Relaxed structures from a DFT study of Ca in place of Pb at the 180° domain wall on (100) in tetragonal PbTiO3

They can include metastable forms and reference structures, such as a clean host or a free molecule. Learned potentials proposed many of the starting structures, and made any amorphous part.

The defect with the wall at one place (CaO108Pb35Ti36), relaxed in r2SCAN+rVV10:
180
Lattice="8.2658 0 0 0 7.8106 0 0.0004 0.0001 35.1343" pbc="T T T"
O 2.031 1.864 -0.003
O 6.17 1.867 -0.003
Pb 4.105 4.101 -0.002
Pb 8.235 4.104 -0.001
O 2.032 5.774 -0.003
O 0.074 1.92 1.921
O 4.208 1.92 1.919
Ti 1.886 2.007 1.942
Ti 6.02 2.007 1.942
O 0.075 5.825 1.92
O 4.209 5.825 1.917
Ti 1.886 5.913 1.943
Ti 6.02 5.912 1.944
O 2.147 3.879 1.961
O 6.281 3.879 1.961
O 2.146 7.784 1.966
O 6.279 7.785 1.964
Pb 3.765 0.032 3.904
Pb 7.898 0.033 3.904
O 2.186 1.927 3.906
O 6.318 1.927 3.906
Pb 3.765 3.936 3.904
Pb 7.898 3.936 3.904
O 2.186 5.829 3.906
O 6.318 5.829 3.905
O 0.094 1.934 5.858
O 4.226 1.934 5.859
Ti 1.865 1.957 5.858
Ti 5.998 1.957 5.859
O 2.19 3.89 5.86
O 6.322 3.89 5.86
O 0.094 5.839 5.858
O 4.227 5.839 5.858
Ti 1.865 5.862 5.858
Ti 5.998 5.863 5.858
O 2.189 7.796 5.857
O 6.322 7.796 5.857
Pb 3.766 0.031 7.812
Pb 7.899 0.031 7.812
O 2.186 1.924 7.811
O 6.319 1.924 7.811
Pb 3.766 3.938 7.813
Pb 7.898 3.938 7.812
O 2.186 5.832 7.81
O 6.319 5.832 7.81
O 0.075 1.919 9.797
O 4.209 1.919 9.799
Ti 1.886 2.008 9.773
Ti 6.02 2.008 9.773
O 2.146 3.879 9.752
O 6.28 3.879 9.752
O 0.075 5.825 9.795
O 4.209 5.826 9.798
Ti 1.886 5.913 9.774
Ti 6.02 5.913 9.774
O 2.148 7.784 9.754
O 6.281 7.784 9.754
Pb 4.097 0.197 11.714
Pb 8.233 0.2 11.719
O 2.034 1.865 11.719
O 6.173 1.867 11.72
Pb 4.102 4.103 11.722
Pb 8.235 4.106 11.723
O 2.034 5.773 11.719
O 6.172 5.772 11.72
O 3.998 1.922 13.637
O 8.128 1.92 13.648
O 3.998 5.826 13.636
O 8.128 5.826 13.646
Ti 2.187 2.007 13.665
Ti 6.316 2.007 13.665
O 1.925 3.88 13.681
O 6.056 3.88 13.686
Ti 2.187 5.912 13.666
Ti 6.316 5.913 13.666
O 1.927 7.785 13.688
O 6.057 7.786 13.689
Pb 0.306 0.03 15.625
Pb 4.439 0.029 15.627
O 1.896 1.93 15.629
O 6.009 1.929 15.629
Pb 0.305 3.934 15.624
Pb 4.439 3.933 15.632
O 1.897 5.828 15.629
O 6.009 5.832 15.628
Ti 2.204 1.948 17.581
O 3.975 1.943 17.597
Ti 6.343 1.95 17.579
O 8.112 1.936 17.556
O 1.871 3.892 17.59
O 6.022 3.893 17.583
O 3.975 5.838 17.597
O 8.112 5.844 17.556
Ti 2.204 5.859 17.58
Ti 6.343 5.856 17.579
O 1.889 7.797 17.581
O 6.013 7.798 17.576
O 1.847 1.941 19.533
O 6.051 1.93 19.54
Pb 0.314 3.901 19.512
O 1.847 5.84 19.533
O 6.052 5.852 19.54
Pb 0.299 7.806 19.548
Pb 4.437 7.807 19.533
Pb 4.456 3.902 19.551
Ti 2.199 1.937 21.492
Ti 6.349 1.926 21.498
O 3.971 1.981 21.459
O 1.825 3.892 21.482
O 6.085 3.893 21.496
O 3.971 5.804 21.459
Ti 2.199 5.858 21.491
Ti 6.348 5.867 21.498
O 1.922 7.798 21.487
O 5.965 7.799 21.493
O 8.111 1.806 21.593
O 8.111 5.98 21.593
O 1.906 1.926 23.425
O 5.976 1.919 23.425
Pb 0.294 3.898 23.425
Pb 4.432 3.898 23.425
O 1.905 5.858 23.425
O 5.975 5.867 23.425
Ca 0.409 7.801 23.425
Pb 4.389 7.803 23.425
O 8.111 1.806 25.258
O 8.111 5.979 25.257
Ti 2.198 1.936 25.359
Ti 6.348 1.926 25.352
O 3.97 1.981 25.392
O 1.824 3.893 25.368
O 6.085 3.893 25.354
O 3.97 5.804 25.391
Ti 2.199 5.857 25.359
Ti 6.348 5.867 25.352
O 1.921 7.798 25.363
O 5.965 7.799 25.359
O 1.847 1.942 27.317
O 6.05 1.931 27.311
Pb 0.313 3.899 27.338
Pb 4.456 3.901 27.298
O 1.847 5.839 27.317
O 6.051 5.851 27.311
Pb 0.3 7.805 27.303
Pb 4.437 7.807 27.317
Ti 2.204 1.947 29.271
O 3.975 1.942 29.254
Ti 6.342 1.949 29.271
O 8.111 1.936 29.294
O 1.871 3.892 29.262
O 6.022 3.892 29.27
O 3.975 5.837 29.254
O 8.111 5.844 29.294
Ti 2.204 5.858 29.271
Ti 6.343 5.856 29.271
O 1.888 7.797 29.268
O 6.013 7.797 29.272
Pb 0.306 0.027 31.224
Pb 4.439 0.026 31.223
O 1.896 1.928 31.222
O 6.009 1.927 31.223
Pb 0.305 3.934 31.227
Pb 4.439 3.933 31.219
O 1.896 5.83 31.221
O 6.009 5.833 31.222
O 3.997 1.921 33.216
O 8.128 1.919 33.204
Ti 2.187 2.007 33.185
Ti 6.316 2.007 33.185
O 1.926 3.879 33.167
O 6.057 3.88 33.162
O 3.998 5.826 33.214
O 8.128 5.827 33.203
Ti 2.187 5.912 33.187
Ti 6.317 5.911 33.186
O 1.925 7.784 33.165
O 6.055 7.785 33.164
Pb 4.104 0.196 35.13
Pb 8.238 0.198 35.127
O 6.171 5.772 35.13

The defect with the wall at one place (CaO108Pb35Ti36), relaxed in r2SCAN+rVV10:
180
Lattice="8.2658 0 0 0 7.8106 0 0.0004 0.0001 35.1343" pbc="T T T"
Pb 4.106 0.196 0.01
Pb 8.238 0.198 0.012
O 2.038 1.866 0.01
O 6.176 1.864 0.009
Pb 4.106 4.101 0.01
Pb 8.239 4.104 0.01
O 2.038 5.772 0.01
O 6.176 5.774 0.009
O 0.081 1.919 1.937
O 4.212 1.921 1.925
O 0.081 5.826 1.937
O 4.212 5.825 1.926
Ti 1.893 2.007 1.956
Ti 6.022 2.007 1.955
O 2.152 3.879 1.976
O 6.284 3.879 1.971
Ti 1.893 5.912 1.956
Ti 6.022 5.912 1.955
O 2.153 7.785 1.978
O 6.283 7.784 1.976
Pb 3.77 0.027 3.918
Pb 7.903 0.028 3.918
O 2.2 1.928 3.918
O 6.313 1.929 3.919
Pb 3.77 3.933 3.922
Pb 7.904 3.934 3.915
O 2.2 5.831 3.918
O 6.313 5.828 3.919
O 0.097 1.936 5.846
O 0.097 5.844 5.846
Ti 1.866 1.949 5.869
O 4.234 1.942 5.887
Ti 6.005 1.946 5.87
O 2.187 3.892 5.872
O 6.338 3.891 5.879
O 4.234 5.837 5.887
Ti 1.866 5.855 5.87
Ti 6.005 5.857 5.871
O 2.196 7.797 5.866
O 6.32 7.797 5.871
O 2.157 1.93 7.829
O 6.362 1.942 7.823
Pb 3.753 3.899 7.84
Pb 7.895 3.897 7.804
O 6.362 5.84 7.823
O 2.157 5.851 7.829
Pb 3.772 7.805 7.824
Pb 7.91 7.803 7.84
O 4.238 1.98 9.748
O 4.237 5.804 9.748
Ti 1.861 1.924 9.789
Ti 6.009 1.934 9.782
O 2.123 3.892 9.786
O 6.384 3.892 9.772
Ti 1.861 5.866 9.789
Ti 6.009 5.855 9.782
O 2.244 7.798 9.782
O 6.286 7.798 9.776
O 0.098 1.804 9.883
O 0.098 5.98 9.884
O 2.234 1.917 11.715
O 6.302 1.924 11.715
Pb 3.776 3.895 11.716
Pb 7.915 3.898 11.716
O 2.235 5.866 11.715
O 6.302 5.858 11.715
Pb 3.82 7.801 11.716
Ca 7.801 7.8 11.716
O 0.097 1.804 13.546
O 0.098 5.978 13.546
Ti 1.86 1.924 13.642
Ti 6.009 1.935 13.648
O 2.123 3.892 13.643
Ti 1.861 5.866 13.643
Ti 6.008 5.857 13.65
O 2.244 7.797 13.648
O 4.237 1.98 13.681
O 6.384 3.891 13.657
O 4.237 5.804 13.681
O 6.287 7.797 13.654
O 2.156 1.929 15.601
O 6.362 1.941 15.607
Pb 3.752 3.899 15.592
Pb 7.894 3.902 15.627
O 6.362 5.838 15.607
O 2.156 5.85 15.601
Pb 3.771 7.806 15.609
Pb 7.909 7.807 15.593
O 4.233 1.942 17.542
O 4.233 5.837 17.543
O 0.096 1.934 17.584
Ti 1.865 1.949 17.562
Ti 6.004 1.948 17.561
O 2.186 3.891 17.558
O 6.337 3.891 17.551
O 0.096 5.842 17.585
Ti 1.865 5.856 17.562
Ti 6.004 5.859 17.561
O 2.195 7.797 17.563
O 6.319 7.796 17.559
Pb 3.769 0.028 19.515
Pb 7.902 0.029 19.515
O 2.199 1.927 19.512
O 6.312 1.928 19.511
Pb 3.769 3.933 19.511
Pb 7.903 3.934 19.517
O 2.199 5.831 19.512
O 6.311 5.827 19.511
O 0.079 1.919 21.493
O 4.21 1.921 21.504
Ti 1.891 2.007 21.476
Ti 6.021 2.007 21.476
O 2.15 3.879 21.453
O 6.282 3.879 21.458
O 0.079 5.826 21.493
O 4.21 5.825 21.504
Ti 1.891 5.912 21.476
Ti 6.021 5.912 21.476
O 2.151 7.784 21.452
O 6.281 7.784 21.453
Pb 4.106 0.196 23.422
Pb 8.239 0.199 23.421
O 2.036 1.866 23.42
O 6.174 1.865 23.421
Pb 4.108 4.102 23.423
Pb 8.239 4.104 23.423
O 2.035 5.772 23.42
O 6.174 5.773 23.421
O 3.999 1.92 25.341
O 8.133 1.919 25.344
O 3.999 5.825 25.341
O 8.133 5.825 25.344
Ti 2.187 2.008 25.367
Ti 6.322 2.007 25.367
O 1.927 3.878 25.386
O 6.061 3.879 25.386
Ti 2.187 5.913 25.367
Ti 6.322 5.913 25.368
O 1.927 7.784 25.387
O 6.061 7.784 25.388
Pb 0.31 0.033 27.329
Pb 4.443 0.033 27.329
O 1.89 1.925 27.329
O 6.022 1.925 27.33
Pb 0.31 3.938 27.33
Pb 4.443 3.938 27.328
O 1.89 5.83 27.329
O 6.022 5.829 27.33
O 3.982 1.933 29.282
O 8.115 1.933 29.282
Ti 2.211 1.958 29.283
Ti 6.343 1.958 29.283
O 1.886 3.89 29.282
O 6.019 3.89 29.282
O 3.982 5.838 29.282
O 8.115 5.839 29.282
Ti 2.211 5.863 29.283
Ti 6.343 5.863 29.283
O 1.886 7.795 29.282
O 6.019 7.795 29.282
Pb 0.31 0.033 31.238
Pb 4.443 0.033 31.238
O 1.891 1.925 31.235
O 6.023 1.925 31.235
Pb 0.31 3.938 31.237
Pb 4.443 3.938 31.237
O 1.891 5.83 31.235
O 6.023 5.829 31.235
O 4.001 1.92 33.223
O 8.134 1.919 33.22
Ti 2.189 2.007 33.198
Ti 6.323 2.007 33.198
O 1.929 3.879 33.178
O 6.062 3.879 33.178
O 4.001 5.825 33.222
O 8.134 5.825 33.22
Ti 2.189 5.913 33.198
Ti 6.323 5.913 33.198
O 1.93 7.784 33.177
O 6.062 7.784 33.176

The defect with the wall at one place (CaO108Pb35Ti36), relaxed in r2SCAN+rVV10:
180
Lattice="8.2658 0 0 0 7.8106 0 0.0004 0.0001 35.1343" pbc="T T T"
Pb 4.103 0.201 0.006
Pb 8.238 0.2 0.004
O 2.037 1.87 0.005
O 6.167 1.87 0.005
Pb 4.105 4.106 0.004
Pb 8.239 4.106 0.003
O 2.036 5.772 0.005
O 6.168 5.773 0.005
O 0.075 1.923 1.925
O 4.21 1.921 1.93
O 0.075 5.827 1.926
O 4.21 5.828 1.929
Ti 1.887 2.01 1.951
Ti 6.021 2.01 1.951
O 2.147 3.881 1.973
O 6.281 3.882 1.974
Ti 1.887 5.915 1.951
Ti 6.021 5.916 1.95
O 2.147 7.787 1.968
O 6.282 7.787 1.971
Pb 3.766 0.034 3.911
Pb 7.9 0.035 3.912
O 2.182 1.923 3.914
O 6.324 1.926 3.914
Pb 3.767 3.941 3.91
Pb 7.898 3.94 3.912
O 2.184 5.835 3.914
O 6.323 5.835 3.914
O 0.098 1.935 5.876
O 4.225 1.935 5.854
Ti 1.87 1.959 5.867
Ti 5.995 1.958 5.866
O 2.193 3.892 5.863
O 6.32 3.893 5.863
O 0.096 5.843 5.872
O 4.227 5.843 5.857
Ti 1.868 5.863 5.868
Ti 5.997 5.864 5.866
O 2.191 7.798 5.874
O 6.324 7.799 5.868
Pb 3.758 0.021 7.824
Pb 7.899 0.03 7.814
O 2.207 1.94 7.818
O 6.305 1.933 7.821
Pb 3.764 3.93 7.818
Pb 7.893 3.928 7.811
O 2.202 5.826 7.817
O 6.308 5.835 7.821
O 2.144 7.79 9.742
O 4.221 1.925 9.848
O 0.08 1.951 9.77
Ti 1.879 1.992 9.785
Ti 6.021 1.976 9.79
O 2.179 3.885 9.776
O 6.307 3.885 9.778
O 0.076 5.81 9.781
O 4.22 5.838 9.831
Ti 1.877 5.897 9.788
Ti 6.022 5.913 9.783
O 6.294 7.794 9.765
Pb 8.076 4.027 11.638
O 1.999 1.859 11.724
O 6.279 1.91 11.729
Pb 4.021 4.062 11.701
O 2.032 5.813 11.719
O 6.248 5.779 11.728
Pb 8.236 0.146 11.765
Pb 4.025 0.151 11.767
O 3.989 2.008 13.602
O 3.988 5.752 13.627
Ti 2.172 2.011 13.683
Ti 6.332 1.976 13.687
O 1.843 3.882 13.678
O 6.196 3.882 13.714
Ti 2.174 5.901 13.672
Ti 6.327 5.929 13.682
O 2.019 7.787 13.694
O 5.947 7.794 13.658
O 8.129 1.734 13.78
O 8.126 6.034 13.773
Ca 0.418 0.01 15.61
Pb 4.383 0.022 15.617
O 1.922 1.922 15.616
O 5.97 1.9 15.615
Pb 0.286 3.934 15.615
Pb 4.435 3.934 15.609
O 1.904 5.847 15.617
O 5.974 5.872 15.615
O 8.112 1.807 17.44
O 8.111 5.983 17.44
Ti 2.199 1.945 17.545
Ti 6.35 1.932 17.538
O 6.09 3.896 17.536
Ti 2.2 5.863 17.548
Ti 6.346 5.876 17.541
O 3.971 1.986 17.582
O 1.821 3.895 17.56
O 3.973 5.799 17.574
O 1.927 7.799 17.554
O 5.96 7.801 17.557
Pb 4.435 -0.001 19.507
O 1.845 1.945 19.507
O 6.053 1.938 19.5
Pb 0.312 3.899 19.53
Pb 4.456 3.899 19.488
O 1.848 5.843 19.506
O 6.051 5.851 19.5
Pb 0.301 7.807 19.49
O 3.974 1.948 21.437
O 3.974 5.843 21.439
Ti 2.204 1.942 21.457
Ti 6.343 1.945 21.458
O 8.111 1.942 21.479
O 1.872 3.896 21.452
O 6.022 3.896 21.462
O 8.111 5.849 21.478
Ti 2.205 5.853 21.457
Ti 6.343 5.851 21.458
O 1.889 7.801 21.459
O 6.014 7.801 21.462
O 1.894 1.945 23.413
O 6.008 1.942 23.414
Pb 0.303 3.899 23.416
Pb 4.438 3.898 23.408
O 1.894 5.845 23.413
O 6.008 5.849 23.414
Pb 0.305 7.803 23.414
Pb 4.438 7.804 23.413
Ti 2.209 1.946 25.368
O 3.977 1.943 25.374
Ti 6.338 1.946 25.368
O 8.108 1.942 25.363
O 1.884 3.896 25.371
O 6.015 3.896 25.367
O 3.977 5.848 25.373
O 8.108 5.849 25.363
Ti 2.209 5.85 25.368
Ti 6.338 5.851 25.368
O 1.884 7.801 25.368
O 6.014 7.801 25.367
O 1.882 1.94 27.323
O 6.019 1.941 27.323
Pb 0.306 3.902 27.322
Pb 4.439 3.902 27.322
O 1.882 5.847 27.323
O 6.019 5.846 27.323
Pb 0.306 7.808 27.321
Pb 4.439 7.808 27.323
O 3.977 1.94 29.281
O 8.11 1.94 29.283
Ti 2.207 1.953 29.279
Ti 6.34 1.953 29.28
O 1.882 3.894 29.276
O 6.016 3.894 29.277
O 3.977 5.845 29.281
O 8.11 5.845 29.283
Ti 2.207 5.858 29.279
Ti 6.34 5.858 29.279
O 1.882 7.8 29.277
O 6.016 7.8 29.277
Pb 0.306 0.032 31.232
Pb 4.439 0.032 31.231
O 1.887 1.929 31.231
O 6.019 1.929 31.231
Pb 0.306 3.937 31.232
Pb 4.439 3.937 31.231
O 1.887 5.835 31.231
O 6.019 5.835 31.231
O 3.997 1.923 33.217
O 8.129 1.923 33.218
Ti 2.186 2.01 33.194
Ti 6.318 2.01 33.194
O 1.925 3.882 33.172
O 6.058 3.882 33.173
O 3.997 5.828 33.218
O 8.129 5.829 33.218
Ti 2.186 5.915 33.194
Ti 6.318 5.915 33.194
O 1.925 7.787 33.174
O 6.058 7.787 33.174

The defect with the wall at one place (CaO108Pb35Ti36), relaxed in r2SCAN+rVV10:
180
Lattice="8.2658 0 0 0 7.8106 0 0.0004 0.0001 35.1343" pbc="T T T"
Pb 4.095 0.196 0.009
Pb 8.23 0.196 0.009
O 2.042 1.867 0.004
O 6.175 1.868 0.004
Pb 4.097 4.102 0.008
Pb 8.231 4.101 0.007
O 2.042 5.773 0.004
O 6.174 5.773 0.004
O 0.077 1.921 1.924
O 4.21 1.921 1.924
O 0.077 5.827 1.923
O 4.211 5.827 1.925
Ti 1.888 2.007 1.951
Ti 6.021 2.007 1.95
O 2.15 3.881 1.968
O 6.283 3.881 1.97
Ti 1.887 5.912 1.95
Ti 6.021 5.912 1.95
O 2.15 7.786 1.968
O 6.283 7.786 1.968
Pb 3.766 0.029 3.914
Pb 7.899 0.029 3.915
O 2.185 1.927 3.911
O 6.32 1.927 3.912
Pb 3.766 3.934 3.915
Pb 7.899 3.934 3.914
O 2.183 5.832 3.912
O 6.321 5.833 3.912
O 0.094 1.937 5.861
O 4.225 1.937 5.857
Ti 1.864 1.951 5.865
Ti 5.995 1.952 5.864
O 2.188 3.892 5.865
O 6.32 3.892 5.862
O 0.094 5.843 5.866
O 4.225 5.842 5.853
Ti 1.865 5.856 5.865
Ti 5.995 5.856 5.864
O 2.188 7.798 5.865
O 6.32 7.797 5.865
Pb 7.895 -0.001 7.822
O 2.189 1.938 7.818
O 6.314 1.938 7.818
Pb 3.761 3.905 7.825
Pb 7.896 3.905 7.819
O 2.195 5.842 7.817
O 6.307 5.841 7.819
Pb 3.762 7.809 7.822
O 0.091 1.938 9.772
O 4.221 1.94 9.782
Ti 5.991 1.947 9.775
Ti 1.862 1.951 9.777
O 2.179 3.893 9.771
O 6.325 3.891 9.774
O 0.087 5.843 9.752
O 4.225 5.838 9.8
Ti 1.856 5.857 9.777
Ti 5.996 5.857 9.777
O 2.186 7.796 9.767
O 6.312 7.798 9.771
Pb 3.757 0.03 11.731
Pb 7.902 0.032 11.735
O 2.17 1.922 11.725
O 6.328 1.934 11.721
Pb 3.741 3.933 11.748
Pb 7.889 3.914 11.704
O 2.139 5.839 11.729
O 6.351 5.829 11.724
O 0.057 1.825 13.728
Ti 1.851 1.987 13.699
O 4.219 1.963 13.72
Ti 6.034 2.001 13.697
O 2.062 3.882 13.672
O 6.341 3.883 13.681
O 4.207 5.789 13.655
Ti 1.87 5.926 13.7
Ti 6.02 5.918 13.679
O 2.175 7.792 13.672
O 6.256 7.786 13.668
O 0.062 5.963 13.842
Pb 4.101 0.19 15.621
Ca 8.242 0.179 15.626
O 1.982 1.835 15.617
O 6.215 1.831 15.614
Pb 4.098 4.117 15.617
Pb 8.232 4.074 15.617
O 2.104 5.801 15.613
O 6.092 5.802 15.618
O 8.136 5.96 17.389
O 8.141 1.832 17.503
Ti 2.165 2.002 17.541
O 3.98 1.958 17.51
Ti 6.348 1.989 17.536
Ti 6.327 5.927 17.534
O 1.862 3.885 17.552
O 6.133 3.883 17.556
O 3.991 5.796 17.576
Ti 2.178 5.919 17.556
O 1.933 7.787 17.554
O 6.026 7.793 17.56
Pb 0.298 0.03 19.506
Pb 4.444 0.03 19.508
O 1.873 1.932 19.509
O 6.029 1.924 19.506
Pb 0.311 3.915 19.533
Pb 4.459 3.934 19.489
O 1.849 5.834 19.506
O 6.06 5.838 19.502
O 3.981 1.941 21.45
O 3.976 5.839 21.431
Ti 2.211 1.947 21.461
O 8.111 1.94 21.458
Ti 6.34 1.951 21.457
O 1.877 3.892 21.453
O 6.022 3.894 21.46
O 8.115 5.843 21.477
Ti 2.206 5.857 21.459
Ti 6.346 5.856 21.458
O 1.89 7.799 21.46
O 6.016 7.797 21.462
O 1.89 1.941 23.412
O 6.015 1.939 23.413
Pb 0.307 3.902 23.42
Pb 4.441 3.902 23.414
O 1.897 5.841 23.412
O 6.009 5.844 23.413
Pb 0.308 7.807 23.419
Pb 4.441 7.806 23.417
Ti 2.211 1.945 25.371
O 3.979 1.94 25.37
Ti 6.341 1.945 25.369
O 8.111 1.939 25.365
O 1.886 3.893 25.369
O 6.018 3.893 25.366
Ti 2.211 5.85 25.371
O 3.98 5.845 25.373
Ti 6.341 5.85 25.369
O 8.111 5.846 25.361
O 1.886 7.798 25.366
O 6.018 7.798 25.366
O 1.886 1.937 27.322
O 6.021 1.938 27.322
Pb 0.308 3.902 27.326
Pb 4.441 3.902 27.325
O 1.884 5.844 27.322
O 6.022 5.843 27.322
Pb 0.308 7.807 27.325
Pb 4.441 7.807 27.325
O 3.98 1.937 29.281
O 8.113 1.937 29.281
Ti 2.21 1.951 29.281
Ti 6.343 1.951 29.281
O 1.885 3.892 29.274
O 6.019 3.892 29.276
O 3.98 5.842 29.28
O 8.113 5.842 29.282
Ti 2.209 5.857 29.281
Ti 6.343 5.857 29.281
O 1.885 7.797 29.275
O 6.019 7.797 29.275
Pb 0.308 0.03 31.234
Pb 4.442 0.03 31.235
O 1.89 1.927 31.229
O 6.022 1.926 31.229
Pb 0.308 3.935 31.234
Pb 4.442 3.935 31.234
O 1.89 5.831 31.229
O 6.022 5.832 31.229
O 4 1.921 33.215
O 8.133 1.921 33.215
Ti 2.188 2.007 33.194
Ti 6.321 2.007 33.194
O 1.929 3.88 33.172
O 6.062 3.88 33.17
O 4 5.826 33.215
O 8.133 5.826 33.215
Ti 2.189 5.913 33.194
Ti 6.321 5.913 33.194
O 1.93 7.785 33.17
O 6.062 7.785 33.171

The defect with the wall at one place (CaO108Pb35Ti36), relaxed in r2SCAN+rVV10:
180
Lattice="8.2658 0 0 0 7.8106 0 0.0004 0.0001 35.1343" pbc="T T T"
Pb 4.103 0.198 0.01
Pb 8.238 0.198 0.009
O 2.044 1.867 0.003
O 6.177 1.869 0.003
Pb 4.105 4.104 0.009
Pb 8.238 4.103 0.008
O 2.044 5.775 0.003
O 6.176 5.773 0.003
O 0.081 1.922 1.923
O 4.215 1.923 1.925
O 0.081 5.828 1.923
O 4.215 5.828 1.925
Ti 1.892 2.009 1.951
Ti 6.026 2.009 1.951
O 2.153 3.881 1.967
O 6.287 3.881 1.969
Ti 1.892 5.914 1.951
Ti 6.026 5.914 1.951
O 2.154 7.786 1.968
O 6.287 7.787 1.968
Pb 3.771 0.03 3.916
Pb 7.904 0.03 3.917
O 2.189 1.929 3.912
O 6.326 1.928 3.911
Pb 3.771 3.935 3.916
Pb 7.904 3.935 3.916
O 2.189 5.833 3.912
O 6.326 5.835 3.911
O 0.1 1.938 5.865
O 4.231 1.939 5.854
Ti 1.871 1.952 5.866
Ti 6.001 1.952 5.865
O 2.194 3.894 5.866
O 6.326 3.894 5.861
O 0.1 5.845 5.864
O 4.231 5.844 5.854
Ti 1.871 5.857 5.866
Ti 6.001 5.856 5.865
O 2.195 7.799 5.865
O 6.325 7.799 5.865
O 2.201 1.94 7.818
O 6.315 1.943 7.819
Pb 3.769 3.901 7.829
Pb 7.904 3.901 7.821
O 2.201 5.846 7.818
O 6.315 5.843 7.819
Pb 3.77 7.806 7.824
Pb 7.903 7.806 7.824
O 0.097 1.941 9.753
Ti 1.864 1.944 9.777
O 4.233 1.947 9.794
Ti 6.003 1.941 9.777
O 2.185 3.895 9.77
O 6.336 3.895 9.78
O 0.097 5.848 9.753
O 4.233 5.841 9.792
Ti 1.865 5.851 9.777
Ti 6.003 5.853 9.777
O 2.194 7.8 9.769
O 6.319 7.8 9.772
O 2.154 1.937 11.732
O 6.361 1.944 11.725
Pb 3.751 3.898 11.749
Pb 7.895 3.898 11.707
O 2.155 5.85 11.732
O 6.359 5.843 11.725
Pb 3.772 7.809 11.729
Pb 7.906 7.806 11.746
O 4.234 1.985 13.65
Ti 1.857 1.931 13.697
Ti 6.007 1.944 13.69
O 2.115 3.894 13.695
O 6.385 3.894 13.671
O 4.233 5.798 13.658
Ti 1.86 5.874 13.693
Ti 6.006 5.86 13.687
O 2.245 7.8 13.674
O 6.279 7.799 13.678
O 0.094 1.807 13.791
O 0.095 5.982 13.792
Pb 3.822 0.02 15.62
Ca 7.786 0.007 15.624
O 2.234 1.9 15.617
O 6.284 1.923 15.616
Pb 3.769 3.932 15.63
Pb 7.92 3.932 15.622
O 6.3 5.845 15.614
O 2.23 5.872 15.617
O 0.075 1.733 17.452
Ti 1.871 1.971 17.547
O 2.006 3.881 17.517
O 0.078 6.036 17.457
O 6.182 7.786 17.537
O 4.215 2.009 17.629
Ti 6.033 2.008 17.552
O 6.361 3.882 17.556
O 4.217 5.75 17.604
Ti 1.876 5.926 17.553
Ti 6.031 5.898 17.562
O 2.258 7.794 17.575
Pb 4.192 0.14 19.472
Pb 8.242 0.138 19.474
O 1.92 1.914 19.505
O 6.202 1.859 19.509
Pb 4.191 4.054 19.534
O 1.952 5.781 19.504
O 6.166 5.817 19.514
Pb 0.138 4.015 19.599
O 3.984 1.925 21.383
Ti 2.185 1.971 21.444
Ti 6.325 1.989 21.45
O 3.983 5.84 21.401
Ti 6.329 5.893 21.446
O 8.123 1.952 21.463
O 1.896 3.885 21.453
O 6.024 3.884 21.454
O 8.128 5.812 21.451
Ti 2.183 5.909 21.451
O 1.908 7.794 21.465
O 6.059 7.789 21.489
Pb 0.306 0.022 23.423
Pb 4.447 0.013 23.413
O 1.902 1.934 23.411
O 5.998 1.941 23.415
Pb 0.313 3.92 23.426
Pb 4.441 3.923 23.419
O 1.898 5.837 23.411
O 6.003 5.827 23.416
Ti 2.212 1.948 25.368
O 3.98 1.938 25.374
Ti 6.337 1.95 25.367
O 8.108 1.937 25.352
O 1.887 3.893 25.369
O 6.013 3.893 25.37
O 3.979 5.845 25.371
O 8.11 5.845 25.356
Ti 2.21 5.855 25.368
Ti 6.339 5.854 25.366
O 1.883 7.799 25.365
O 6.016 7.798 25.359
O 1.882 1.937 27.32
O 6.024 1.935 27.321
Pb 0.309 3.904 27.326
Pb 4.442 3.905 27.327
O 1.883 5.845 27.32
O 6.022 5.846 27.321
Pb 0.308 7.81 27.325
Pb 4.442 7.809 27.326
O 3.98 1.937 29.277
O 8.114 1.938 29.282
Ti 2.21 1.951 29.28
Ti 6.344 1.952 29.28
O 1.885 3.893 29.272
O 6.019 3.893 29.273
O 3.98 5.844 29.278
O 8.114 5.843 29.281
Ti 2.21 5.857 29.28
Ti 6.344 5.857 29.28
O 1.885 7.798 29.273
O 6.02 7.798 29.276
Pb 0.31 0.03 31.235
Pb 4.444 0.03 31.234
O 1.892 1.928 31.228
O 6.023 1.928 31.228
Pb 0.311 3.935 31.235
Pb 4.444 3.935 31.234
O 1.892 5.832 31.228
O 6.023 5.832 31.228
O 4.003 1.921 33.215
O 8.135 1.922 33.214
Ti 2.192 2.008 33.194
Ti 6.324 2.008 33.194
O 1.931 3.881 33.17
O 6.064 3.881 33.17
O 4.003 5.827 33.215
O 8.135 5.827 33.214
Ti 2.192 5.913 33.194
Ti 6.324 5.913 33.194
O 1.931 7.786 33.169
O 6.065 7.786 33.169
